Relaxed structures: R3m KNO3(11-20) on P63/mmc MoTe2(0001)

3 cells of KNO3(11-20) on 7 of MoTe2(0001), with [1-102] along [1-100]; the film is strained by +2.6% and −4.2% in the plane and +0.7% along its normal. The learned potential PET-MAD placed the film on the substrate, for up to three pairs of terminations. DFT then relaxed up to 6 Å on each side of the interface, with the rest of the substrate held and the rest of the film rigid, and the same atoms of each slab alone.

The interface (21 K, 28 Mo, 21 N, 63 O and 56 Te atoms), relaxed in r2SCAN+rVV10:
189
Lattice="0 6.1415 0 -12.4104 -3.0708 0 0 0 60.48" pbc="T T F"
Te -10.642 -2.047 7.345
Te -8.87 1.024 7.345
Te -5.324 1.024 7.345
Te -1.778 1.024 7.345
Te -7.097 4.094 7.345
Te -3.551 4.094 7.345
Te -0.005 4.094 7.345
Mo -8.872 -1.023 9.135
Mo -5.326 -1.023 9.135
Mo -10.644 2.048 9.135
Mo -7.099 2.048 9.135
Mo -3.553 2.048 9.135
Mo -0.007 2.048 9.135
Mo -1.78 5.119 9.135
Te -10.643 -2.047 10.929
Te -8.87 1.023 10.929
Te -5.325 1.024 10.929
Te -1.779 1.024 10.929
Te -7.098 4.094 10.929
Te -3.552 4.094 10.929
Te -0.006 4.094 10.929
Te -8.865 -1.024 14.406
Te -5.319 -1.024 14.406
Te -10.637 2.047 14.406
Te -7.092 2.047 14.406
Te -3.546 2.047 14.406
Te 0 2.047 14.406
Te -1.773 5.118 14.406
Mo -10.637 -2.047 16.202
Mo -8.865 1.024 16.202
Mo -5.319 1.024 16.202
Mo -1.773 1.024 16.202
Mo -7.092 4.094 16.202
Mo -3.546 4.094 16.202
Mo 0 4.094 16.202
Te -8.865 -1.024 17.997
Te -5.319 -1.024 17.997
Te -10.637 2.047 17.997
Te -7.092 2.047 17.997
Te -3.546 2.047 17.997
Te 0 2.047 17.997
Te -1.773 5.118 17.997
Te -10.637 -2.047 21.526
Te -8.865 1.024 21.526
Te -5.319 1.024 21.526
Te -1.773 1.024 21.526
Te -7.092 4.094 21.526
Te -3.546 4.094 21.526
Te 0 4.094 21.526
Mo -8.865 -1.024 23.321
Mo -5.319 -1.024 23.321
Mo -10.637 2.047 23.321
Mo -7.092 2.047 23.321
Mo -3.546 2.047 23.321
Mo 0 2.047 23.321
Mo -1.773 5.118 23.321
Te -10.637 -2.047 25.117
Te -8.865 1.024 25.117
Te -5.319 1.024 25.117
Te -1.773 1.024 25.117
Te -7.092 4.094 25.117
Te -3.546 4.094 25.117
Te 0 4.094 25.117
Te -8.857 -1.028 28.581
Te -5.293 -1.03 28.596
Te -10.643 2.039 28.589
Te -7.085 2.037 28.579
Te -3.537 2.045 28.612
Te -0.005 2.049 28.612
Te -1.766 5.116 28.621
Mo -10.626 -2.058 30.376
Mo -12.398 1.027 30.411
Mo -8.863 1.024 30.376
Mo -5.323 1.019 30.389
Mo -1.774 1.02 30.414
Mo -7.078 4.085 30.366
Mo -3.537 4.088 30.412
Te -12.385 -1.033 32.18
Te -8.844 -1.034 32.152
Te -5.325 -1.03 32.185
Te -3.564 2.035 32.197
Te -10.615 2.054 32.188
Te -7.1 2.052 32.167
Te -1.764 5.114 32.213
O -10.031 0.105 35.021
O -1.701 2.146 35.029
O -5.839 1.081 35.052
K -11.75 -1.884 35.844
K -7.624 -0.861 35.818
K -3.454 0.161 35.817
O -2.961 3.717 35.839
N -10.264 0.929 35.941
O -11.279 1.657 35.885
N -6.074 1.933 35.945
O -7.077 2.676 35.854
N -1.961 2.973 35.938
O -9.495 0.991 36.931
O -5.323 2.007 36.946
O -1.233 3.024 36.96
O -9.458 -2.06 37.46
O -5.327 -1.038 37.455
O -1.186 -0.018 37.468
N -10.027 -1.792 38.545
O -11.186 -1.308 38.533
N -5.898 -0.766 38.536
O -7.058 -0.283 38.521
N -1.759 0.255 38.549
O -2.92 0.735 38.532
K -11.829 1.293 38.581
K -7.68 2.321 38.562
K -3.549 3.347 38.567
O -9.465 -2.042 39.633
O -5.339 -1.013 39.627
O -1.199 0.013 39.64
O -9.575 0.898 40.177
O -5.438 1.921 40.177
O -1.301 2.945 40.177
K -11.787 -1.677 41.276
K -7.65 -0.654 41.276
K -3.513 0.37 41.276
N -10.046 1.292 41.277
O -11.03 2.054 41.277
N -5.909 2.316 41.277
O -6.893 3.078 41.277
N -1.772 3.339 41.277
O -2.756 4.101 41.277
O -9.576 0.895 42.377
O -5.44 1.918 42.377
O -1.303 2.942 42.377
O -9.575 -2.173 42.915
O -5.438 -1.15 42.915
O -1.301 -0.126 42.915
N -10.046 -1.779 44.015
O -11.03 -1.016 44.015
N -5.909 -0.755 44.015
O -6.893 0.007 44.015
N -1.772 0.268 44.015
O -2.756 1.031 44.015
K -11.787 1.393 44.014
K -7.65 2.417 44.014
K -3.513 3.441 44.014
O -9.576 -2.176 45.115
O -5.44 -1.153 45.115
O -1.303 -0.129 45.115
O -9.575 0.898 45.653
O -5.438 1.921 45.653
O -1.301 2.945 45.653
K -11.787 -1.677 46.752
K -7.65 -0.654 46.752
K -3.513 0.37 46.752
N -10.046 1.292 46.753
O -11.03 2.054 46.753
N -5.909 2.316 46.753
O -6.893 3.078 46.753
N -1.772 3.339 46.753
O -2.756 4.101 46.753
O -9.576 0.895 47.852
O -5.44 1.918 47.852
O -1.303 2.942 47.852
O -9.477 -2.033 48.424
O -5.34 -1.01 48.424
O -1.203 0.014 48.424
N -10.036 -1.775 49.51
O -11.193 -1.291 49.518
N -5.899 -0.752 49.51
O -7.056 -0.267 49.518
N -1.762 0.272 49.51
O -2.92 0.756 49.518
K -11.829 1.305 49.492
K -7.693 2.329 49.492
K -3.556 3.352 49.492
O -9.47 -2.041 50.594
O -5.334 -1.018 50.594
O -1.197 0.006 50.594
O -9.504 0.985 51.142
O -5.367 2.009 51.142
O -1.23 3.032 51.142
K -11.76 -1.808 52.233
K -7.624 -0.784 52.233
K -3.487 0.24 52.233
N -10.235 0.985 52.164
O -11.216 1.753 52.224
N -6.098 2.008 52.164
O -7.08 2.776 52.224
N -1.961 3.032 52.164
O -2.943 3.8 52.224
O -10.003 0.186 53.099
O -5.866 1.209 53.099
O -1.729 2.233 53.099

The strained slab of R3m KNO3(11-20) alone (21 K, 21 N and 63 O atoms), relaxed in r2SCAN+rVV10:
105
Lattice="0 6.1415 0 -12.4104 -3.0708 0 0 0 32" pbc="T T F"
O -9.997 0.171 6.94
O -5.86 1.195 6.94
O -1.723 2.218 6.94
K -11.749 -1.813 7.795
K -7.612 -0.789 7.795
K -3.476 0.234 7.795
O -11.217 1.737 7.821
O -7.079 2.761 7.821
O -2.943 3.785 7.821
N -10.225 0.976 7.873
N -6.088 2 7.873
N -1.952 3.023 7.873
O -9.478 0.991 8.886
O -5.341 2.014 8.886
O -1.204 3.038 8.886
O -9.456 -2.035 9.429
O -5.319 -1.012 9.43
O -1.182 0.012 9.43
N -10.026 -1.779 10.515
O -11.187 -1.296 10.508
N -5.89 -0.756 10.515
O -7.05 -0.272 10.508
N -1.753 0.268 10.515
O -2.913 0.751 10.508
K -11.807 1.312 10.528
K -7.67 2.336 10.528
K -3.534 3.359 10.528
O -9.466 -2.042 11.602
O -5.329 -1.018 11.602
O -1.192 0.006 11.602
O -9.567 0.893 12.165
O -5.43 1.916 12.165
O -1.293 2.94 12.165
K -11.779 -1.682 13.264
K -7.642 -0.659 13.264
K -3.505 0.365 13.264
N -10.038 1.287 13.265
O -11.022 2.049 13.265
N -5.901 2.311 13.265
O -6.885 3.073 13.265
N -1.764 3.334 13.265
O -2.748 4.096 13.265
O -9.568 0.89 14.365
O -5.432 1.913 14.365
O -1.295 2.937 14.365
O -9.567 -2.178 14.903
O -5.43 -1.155 14.903
O -1.293 -0.131 14.903
N -10.038 -1.784 16.003
O -11.022 -1.021 16.003
N -5.901 -0.76 16.003
O -6.885 0.002 16.003
N -1.764 0.263 16.003
O -2.748 1.026 16.003
K -11.779 1.388 16.002
K -7.642 2.412 16.002
K -3.505 3.436 16.002
O -9.568 -2.181 17.103
O -5.432 -1.157 17.103
O -1.295 -0.134 17.103
O -9.567 0.893 17.641
O -5.43 1.916 17.641
O -1.293 2.94 17.641
K -11.779 -1.682 18.74
K -7.642 -0.659 18.74
K -3.505 0.365 18.74
N -10.038 1.287 18.741
O -11.022 2.049 18.741
N -5.901 2.311 18.741
O -6.885 3.073 18.741
N -1.764 3.334 18.741
O -2.748 4.096 18.741
O -9.568 0.89 19.84
O -5.432 1.913 19.84
O -1.295 2.937 19.84
O -9.469 -2.038 20.412
O -5.332 -1.015 20.412
O -1.195 0.009 20.412
N -10.028 -1.78 21.498
O -11.185 -1.296 21.506
N -5.891 -0.757 21.498
O -7.048 -0.272 21.506
N -1.754 0.267 21.498
O -2.912 0.752 21.506
K -11.821 1.3 21.48
K -7.685 2.324 21.48
K -3.548 3.347 21.48
O -9.463 -2.046 22.582
O -5.326 -1.023 22.582
O -1.189 0.001 22.582
O -9.496 0.98 23.13
O -5.359 2.004 23.13
O -1.222 3.027 23.13
K -11.752 -1.813 24.221
K -7.616 -0.789 24.221
K -3.479 0.235 24.221
N -10.227 0.98 24.152
O -11.208 1.748 24.212
N -6.09 2.003 24.152
O -7.072 2.772 24.212
N -1.953 3.027 24.152
O -2.935 3.795 24.212
O -9.995 0.181 25.087
O -5.858 1.204 25.087
O -1.721 2.228 25.087
